Relaxed structures: P-4m2 InGaAs2(100) [zincblende (110)] on C2/c Ba2ZnO3(010)

3 cells of InGaAs2(100) on 1 of Ba2ZnO3(010), with [001] along [100]; the film is strained by +3.1% and −3.9% in the plane and +0.8% along its normal. The learned potential PET-MAD placed the film on the substrate, for up to three pairs of terminations. DFT then relaxed up to 6 Å on each side of the interface, with the rest of the substrate held and the rest of the film rigid, and the same atoms of each slab alone.

The interface (36 As, 32 Ba, 18 Ga, 18 In, 48 O and 16 Zn atoms), relaxed in r2SCAN+rVV10:
168
Lattice="5.8028 0 0 0.759 12.5339 0 0 0 61.44" pbc="T T F"
Ba 4.804 8.129 6.979
Ba 2.134 10.672 6.978
O 1.474 7.99 7.297
O 5.465 10.808 7.297
Ba 4.388 0.98 7.936
Ba 1.785 5.284 7.938
O 1.618 0.32 8.142
O 4.557 5.946 8.141
O 5.987 3.131 8.377
O 3.471 9.397 9.103
Zn 1.495 1.993 9.19
O 3.088 3.132 9.221
Zn 4.681 4.274 9.189
Zn 1.825 8.302 9.201
Zn 5.116 10.499 9.203
O 1.907 6.648 10.249
O 5.025 12.152 10.25
O 0.571 9.403 10.314
Ba 4.738 7.176 10.441
Ba 2.203 11.625 10.442
O 1.235 1.633 11.169
O 4.941 4.633 11.168
Ba 4.396 1.945 11.495
Ba 1.786 4.323 11.496
Ba 1.842 8.181 12.56
Ba 5.099 10.62 12.56
O 4.442 7.933 12.947
O 2.5 10.868 12.947
Ba 1.459 0.943 13.709
Ba 4.723 5.324 13.709
O 4.507 0.431 13.768
O 3.091 3.134 13.809
O 1.676 5.836 13.768
Zn 4.353 2.047 14.909
O 0.19 3.134 14.919
Zn 1.829 4.22 14.909
Zn 4.733 8.314 14.863
O 0.569 9.4 14.853
Zn 2.209 10.487 14.863
O 4.886 6.698 16.004
O 3.471 9.4 15.963
O 2.055 12.103 16.004
Ba 1.839 7.21 16.062
Ba 5.103 11.591 16.062
O 4.062 1.666 16.825
O 2.12 4.601 16.825
Ba 1.462 1.914 17.211
Ba 4.72 4.353 17.211
Ba 4.743 8.181 18.225
Ba 2.198 10.62 18.225
O 1.54 7.933 18.611
O 5.401 10.868 18.611
O 1.605 0.431 19.432
Ba 4.361 0.943 19.373
Ba 1.822 5.324 19.373
O 4.577 5.836 19.432
O 0.19 3.134 19.473
Zn 1.831 8.314 20.527
O 3.471 9.4 20.517
Zn 5.11 10.487 20.527
Zn 1.452 2.047 20.573
O 3.091 3.134 20.583
Zn 4.731 4.22 20.573
O 0.569 9.4 21.627
O 1.985 6.698 21.668
Ba 4.74 7.21 21.727
Ba 2.201 11.591 21.727
O 4.957 12.103 21.668
O 1.161 1.666 22.489
O 5.022 4.601 22.489
Ba 4.364 1.914 22.875
Ba 1.818 4.353 22.875
Ba 1.863 8.22 23.982
Ba 5.077 10.587 23.973
O 4.478 7.902 24.273
O 2.429 10.875 24.285
Ba 1.474 0.842 25.033
Ba 4.684 5.405 25.041
O 4.471 0.417 25.133
O 3.114 3.162 25.12
O 1.78 5.888 25.324
Zn 1.742 4.158 26.049
Zn 4.358 2.024 26.232
O 0.572 9.321 26.209
Zn 4.736 8.254 26.287
Zn 2.138 10.505 26.283
O 0.235 3.141 26.487
O 3.458 9.408 27.142
O 4.74 6.554 27.28
O 1.926 12.168 27.286
Ba 5.07 11.544 27.619
Ba 1.863 7.312 27.66
O 3.882 1.75 28.053
Ba 1.457 1.797 28.5
Ba 4.625 4.41 28.602
O 2.09 4.659 29.025
As 5.944 7.013 31.044
In 1.666 4.851 31.052
As 6.229 11.189 31.12
As 5.788 2.8 31.323
In 1.676 8.996 31.667
In 1.158 0.601 31.924
As 3.32 4.973 33.175
Ga 4.896 6.918 33.262
As 3.653 9.066 33.325
Ga 5.089 11.122 33.331
As 3.205 0.766 33.424
Ga 4.607 2.911 33.406
In 1.851 4.864 35.361
As 6.154 6.978 35.407
In 2.066 8.98 35.429
As 6.424 11.135 35.425
In 1.531 0.645 35.46
As 5.941 2.839 35.465
As 3.126 0.755 37.504
Ga 4.59 2.803 37.505
As 3.379 4.933 37.504
Ga 4.843 6.981 37.505
As 3.632 9.111 37.504
Ga 5.095 11.159 37.505
In 1.558 0.652 39.586
As 5.928 2.803 39.586
In 1.811 4.83 39.586
As 6.181 6.981 39.586
In 2.064 9.008 39.586
As 6.434 11.159 39.586
As 3.126 0.755 41.667
Ga 4.59 2.803 41.668
As 3.379 4.933 41.667
Ga 4.843 6.981 41.668
As 3.632 9.111 41.667
Ga 5.095 11.159 41.668
In 1.558 0.652 43.749
As 5.928 2.803 43.749
In 1.811 4.83 43.749
As 6.181 6.981 43.749
In 2.064 9.008 43.749
As 6.434 11.159 43.749
As 3.126 0.755 45.83
Ga 4.59 2.803 45.831
As 3.379 4.933 45.83
Ga 4.843 6.981 45.831
As 3.632 9.111 45.83
Ga 5.095 11.159 45.831
In 1.558 0.652 47.911
As 5.928 2.803 47.912
In 1.811 4.83 47.911
As 6.181 6.981 47.912
In 2.064 9.008 47.911
As 6.434 11.159 47.912
As 3.095 0.744 50.028
Ga 4.57 2.79 49.961
As 3.348 4.922 50.028
Ga 4.823 6.968 49.961
As 3.601 9.1 50.028
Ga 5.076 11.146 49.961
As 5.942 2.812 52.016
As 6.195 6.99 52.016
As 6.448 11.168 52.016
In 1.589 0.666 52.214
In 1.842 4.844 52.214
In 2.095 9.022 52.214
Ga 4.192 2.79 53.706
Ga 4.445 6.968 53.706
Ga 4.698 11.146 53.706
As 2.989 0.749 54.474
As 3.242 4.927 54.474
As 3.495 9.105 54.474

The strained slab of P-4m2 InGaAs2(100) [zincblende (110)] alone (36 As, 18 Ga and 18 In atoms), relaxed in r2SCAN+rVV10:
72
Lattice="5.8028 0 0 0.759 12.5339 0 0 0 38.4" pbc="T T F"
As 5.711 2.827 7.502
As 5.964 7.006 7.502
As 6.217 11.183 7.502
In 1.165 0.664 8.117
In 1.419 4.843 8.117
In 1.671 9.021 8.117
Ga 4.634 2.802 9.718
Ga 4.887 6.98 9.718
Ga 5.14 11.158 9.718
As 3.155 0.756 9.765
As 3.408 4.933 9.765
As 3.661 9.112 9.765
As 5.925 2.8 11.848
As 6.178 6.978 11.848
As 6.431 11.155 11.848
In 1.57 0.644 11.865
In 1.823 4.822 11.865
In 2.076 9 11.865
As 3.148 0.746 13.936
Ga 4.611 2.794 13.936
As 3.401 4.924 13.936
Ga 4.864 6.972 13.936
As 3.654 9.102 13.936
Ga 5.117 11.149 13.936
In 1.58 0.642 16.017
As 5.95 2.793 16.018
In 1.833 4.82 16.017
As 6.203 6.971 16.018
In 2.086 8.998 16.017
As 6.456 11.149 16.018
As 3.148 0.746 18.099
Ga 4.611 2.794 18.099
As 3.401 4.924 18.099
Ga 4.864 6.972 18.099
As 3.654 9.102 18.099
Ga 5.117 11.149 18.099
In 1.58 0.642 20.18
As 5.95 2.793 20.181
In 1.833 4.82 20.18
As 6.203 6.971 20.181
In 2.086 8.998 20.18
As 6.456 11.149 20.181
As 3.148 0.746 22.261
Ga 4.611 2.794 22.262
As 3.401 4.924 22.261
Ga 4.864 6.972 22.262
As 3.654 9.102 22.261
Ga 5.117 11.149 22.262
In 1.58 0.642 24.343
As 5.95 2.793 24.344
In 1.833 4.82 24.343
As 6.203 6.971 24.344
In 2.086 8.998 24.343
As 6.456 11.149 24.344
Ga 4.592 2.78 26.392
Ga 4.845 6.958 26.392
Ga 5.098 11.136 26.392
As 3.116 0.735 26.459
As 3.369 4.913 26.459
As 3.622 9.091 26.459
As 5.963 2.802 28.448
As 6.216 6.98 28.448
As 6.469 11.158 28.448
In 1.61 0.657 28.645
In 1.863 4.835 28.645
In 2.116 9.012 28.645
Ga 4.214 2.78 30.137
Ga 4.467 6.958 30.137
Ga 4.72 11.136 30.137
As 3.01 0.739 30.906
As 3.263 4.917 30.906
As 3.516 9.095 30.906

The interface (36 As, 32 Ba, 18 Ga, 18 In, 48 O and 16 Zn atoms), relaxed in r2SCAN+rVV10:
168
Lattice="5.8028 0 0 0.759 12.5339 0 0 0 61.44" pbc="T T F"
Ba 4.804 8.129 6.838
Ba 2.134 10.672 6.837
O 1.474 7.99 7.156
O 5.465 10.808 7.156
Ba 4.388 0.98 7.795
Ba 1.785 5.284 7.796
O 1.618 0.32 8.001
O 4.557 5.946 8
O 5.987 3.131 8.236
Zn 1.495 1.993 9.049
Zn 4.681 4.274 9.048
O 3.471 9.397 8.962
O 3.088 3.132 9.08
Zn 1.825 8.302 9.06
Zn 5.116 10.499 9.062
O 1.907 6.648 10.108
O 5.025 12.152 10.109
O 0.571 9.403 10.173
Ba 4.738 7.176 10.3
Ba 2.203 11.625 10.301
O 1.235 1.633 11.028
O 4.941 4.633 11.027
Ba 4.396 1.945 11.354
Ba 1.786 4.323 11.355
Ba 1.842 8.181 12.419
Ba 5.099 10.62 12.419
O 4.442 7.933 12.806
O 2.5 10.868 12.806
O 4.507 0.431 13.627
Ba 1.459 0.943 13.568
Ba 4.723 5.324 13.568
O 1.676 5.836 13.627
O 3.091 3.134 13.668
Zn 4.733 8.314 14.722
O 0.569 9.4 14.712
Zn 2.209 10.487 14.722
Zn 4.353 2.047 14.768
O 0.19 3.134 14.778
Zn 1.829 4.22 14.768
O 3.471 9.4 15.822
O 4.886 6.698 15.863
Ba 1.839 7.21 15.921
Ba 5.103 11.591 15.921
O 2.055 12.103 15.863
O 4.062 1.666 16.683
O 2.12 4.601 16.683
Ba 1.462 1.914 17.07
Ba 4.72 4.353 17.07
Ba 4.743 8.181 18.084
Ba 2.198 10.62 18.084
O 1.54 7.933 18.47
O 5.401 10.868 18.47
Ba 4.361 0.943 19.232
Ba 1.822 5.324 19.232
O 1.605 0.431 19.291
O 0.19 3.134 19.332
O 4.577 5.836 19.291
Zn 1.452 2.047 20.432
O 3.091 3.134 20.442
Zn 4.731 4.22 20.432
Zn 1.831 8.314 20.386
O 3.471 9.4 20.376
Zn 5.11 10.487 20.386
O 1.985 6.698 21.527
O 0.569 9.4 21.486
O 4.957 12.103 21.527
Ba 4.74 7.21 21.586
Ba 2.201 11.591 21.586
O 1.161 1.666 22.348
O 5.022 4.601 22.348
Ba 4.364 1.914 22.734
Ba 1.818 4.353 22.734
Ba 1.873 8.199 23.803
Ba 5.079 10.596 23.813
O 4.533 7.906 24.139
O 2.426 10.896 24.123
Ba 1.464 0.916 24.859
Ba 4.731 5.349 24.886
O 3.092 3.126 24.972
O 1.754 5.889 25.025
O 4.439 0.383 25.058
Zn 4.351 2.052 26.099
Zn 1.849 4.241 26.081
Zn 4.798 8.258 26.11
O 0.588 9.4 26.05
Zn 2.183 10.536 26.091
O 0.192 3.154 26.197
O 3.499 9.416 26.921
O 2.038 12.186 27.128
O 4.942 6.611 27.166
Ba 1.871 7.226 27.399
Ba 5.112 11.602 27.406
O 4.029 1.731 28.006
O 2.224 4.581 27.967
Ba 1.519 1.876 28.269
Ba 4.681 4.392 28.372
As 1.703 8.023 31.109
As 1.962 12.197 31.131
As 1.462 3.847 31.161
Ga 2.632 5.902 31.923
Ga 2.903 10.051 31.889
Ga 2.382 1.694 31.976
In 5.871 3.712 33.43
In 6.102 7.898 33.383
In 6.362 12.079 33.397
As 4.153 1.699 33.618
As 4.399 5.866 33.585
As 4.648 10.055 33.579
As 1.574 3.824 35.592
As 1.808 8 35.562
As 2.067 12.17 35.573
Ga 2.776 1.678 35.667
Ga 3.036 5.871 35.656
Ga 3.288 10.036 35.653
As 4.14 1.7 37.702
In 5.826 3.727 37.701
As 4.393 5.878 37.702
In 6.079 7.905 37.701
As 4.646 10.056 37.702
In 6.332 12.083 37.701
Ga 2.801 1.7 39.783
As 1.591 3.83 39.782
Ga 3.054 5.878 39.783
As 1.844 8.008 39.782
Ga 3.307 10.056 39.783
As 2.097 12.186 39.782
As 4.14 1.7 41.864
In 5.826 3.727 41.864
As 4.393 5.878 41.864
In 6.079 7.905 41.864
As 4.646 10.056 41.864
In 6.332 12.083 41.864
Ga 2.801 1.7 43.946
As 1.591 3.83 43.945
Ga 3.054 5.878 43.946
As 1.844 8.008 43.945
Ga 3.307 10.056 43.946
As 2.097 12.186 43.945
As 4.14 1.7 46.027
In 5.826 3.727 46.027
As 4.393 5.878 46.027
In 6.079 7.905 46.027
As 4.646 10.056 46.027
In 6.332 12.083 46.027
Ga 2.801 1.7 48.109
As 1.591 3.83 48.108
Ga 3.054 5.878 48.109
As 1.844 8.008 48.108
Ga 3.307 10.056 48.109
As 2.097 12.186 48.108
As 4.116 1.706 50.197
In 5.818 3.729 50.173
As 4.369 5.884 50.197
In 6.071 7.907 50.173
As 4.622 10.062 50.197
In 6.324 12.085 50.173
Ga 2.816 1.72 52.329
As 1.594 3.843 52.279
Ga 3.069 5.897 52.329
As 1.847 8.02 52.279
Ga 3.322 10.075 52.329
As 2.1 12.198 52.279
In 5.406 3.749 53.923
In 5.659 7.927 53.923
In 5.912 12.105 53.923
As 3.898 1.734 54.55
As 4.151 5.912 54.55
As 4.404 10.09 54.55

The strained slab of P-4m2 InGaAs2(100) [zincblende (110)] alone (36 As, 18 Ga and 18 In atoms), relaxed in r2SCAN+rVV10:
72
Lattice="5.8028 0 0 0.759 12.5339 0 0 0 38.4" pbc="T T F"
As 1.451 3.815 7.497
As 1.705 7.994 7.497
As 1.957 12.171 7.496
Ga 2.391 1.681 8.277
Ga 2.644 5.859 8.277
Ga 2.897 10.037 8.277
In 5.851 3.726 9.755
In 6.104 7.904 9.755
In 6.357 12.082 9.755
As 4.153 1.698 9.957
As 4.406 5.876 9.957
As 4.659 10.054 9.957
As 1.559 3.807 11.934
As 1.812 7.985 11.934
As 2.065 12.163 11.933
Ga 2.779 1.673 12.014
Ga 3.032 5.851 12.014
Ga 3.285 10.029 12.014
As 4.136 1.688 14.058
In 5.822 3.715 14.057
As 4.389 5.866 14.058
In 6.075 7.893 14.057
As 4.642 10.044 14.058
In 6.328 12.071 14.057
Ga 2.797 1.688 16.139
As 1.587 3.818 16.138
Ga 3.05 5.866 16.139
As 1.84 7.996 16.138
Ga 3.303 10.044 16.139
As 2.093 12.174 16.138
As 4.136 1.688 18.221
In 5.822 3.715 18.22
As 4.389 5.866 18.221
In 6.075 7.893 18.22
As 4.642 10.044 18.221
In 6.328 12.071 18.22
Ga 2.797 1.688 20.302
As 1.587 3.818 20.301
Ga 3.05 5.866 20.302
As 1.84 7.996 20.301
Ga 3.303 10.044 20.302
As 2.093 12.174 20.301
As 4.136 1.688 22.383
In 5.822 3.715 22.383
As 4.389 5.866 22.383
In 6.075 7.893 22.383
As 4.642 10.044 22.383
In 6.328 12.071 22.383
Ga 2.797 1.688 24.465
As 1.587 3.818 24.464
Ga 3.05 5.866 24.465
As 1.84 7.996 24.464
Ga 3.303 10.044 24.465
As 2.093 12.174 24.464
In 5.814 3.717 26.529
In 6.067 7.895 26.529
In 6.32 12.073 26.529
As 4.112 1.694 26.553
As 4.365 5.872 26.553
As 4.618 10.05 26.553
As 1.59 3.83 28.635
As 1.843 8.008 28.635
As 2.096 12.186 28.635
Ga 2.812 1.707 28.685
Ga 3.065 5.885 28.685
Ga 3.318 10.063 28.685
In 5.402 3.737 30.279
In 5.655 7.915 30.279
In 5.908 12.093 30.279
As 3.894 1.722 30.906
As 4.147 5.899 30.906
As 4.4 10.077 30.906
